Relaxed point defects in TeO3 (Fd-3m)

Each is one defect in a periodic cell, named by the atoms that it adds and removes. Nearby atoms may have rearranged, and its site needn't be the most stable one. Unless it was free, the lattice is the bulk crystal's, which may come from another functional.

One Te vacancy (O48Te15, charge -5, atomic moments summing to 0.9 μB), loosely relaxed in r2SCAN:
63
Lattice="0 10.0228 0 -10.0228 0 0 0 0 10.0228" pbc="T T T"
O -6.306 3.724 0.604
O -1.319 8.688 0.756
O -1.838 6.148 1.236
O -3.861 8.186 1.244
O -6.712 1.317 1.289
O -8.709 3.306 1.286
O -3.841 4.213 1.277
O -5.808 6.188 1.274
O -0.431 1.083 1.409
O -8.935 9.594 1.408
O -1.303 3.652 1.811
O -6.364 8.724 1.814
Te -7.546 0.088 2.501
Te -9.938 2.474 2.501
Te -2.529 4.951 2.483
Te -5.066 7.494 2.483
O -3.83 6.191 3.19
O -8.538 1.485 3.399
O -6.147 0.666 3.702
O -9.359 3.873 3.699
O -1.156 1.826 3.848
O -3.226 3.724 3.771
O -1.321 5.734 3.772
O -6.295 6.797 3.77
O -4.286 8.699 3.777
O -8.193 8.865 3.847
O -3.696 1.231 4.267
O -8.79 6.324 4.264
Te -2.455 2.491 5.034
Te -0.012 5.071 5.005
Te -7.53 7.564 5.033
Te -4.95 10.01 5.009
O -1.263 3.823 5.746
O -6.198 8.759 5.745
O -5.723 1.306 6.162
O -3.758 3.239 6.227
O -8.716 4.298 6.158
O -6.783 6.261 6.227
O -1.783 1.289 6.291
O -0.66 6.314 6.264
O -8.733 8.236 6.29
O -3.709 9.363 6.27
O -6.233 3.788 6.75
O -1.309 8.713 6.742
Te -5.007 2.506 7.487
Te -7.517 5.011 7.485
Te -0.004 7.591 7.628
Te -2.428 10.02 7.631
O -3.824 1.244 8.176
O -8.784 6.19 8.173
O -6.232 1.819 8.714
O -8.205 3.781 8.707
O -4.274 3.799 8.714
O -6.227 5.747 8.713
O -1.363 6.689 8.682
O -3.331 8.665 8.69
O -1.325 0.674 8.848
O -9.352 8.691 8.849
O -8.756 1.258 9.248
O -3.777 6.25 9.389
Te -7.61 2.41 9.957
Te -5.04 4.984 10.01
Te -2.463 7.556 10.016
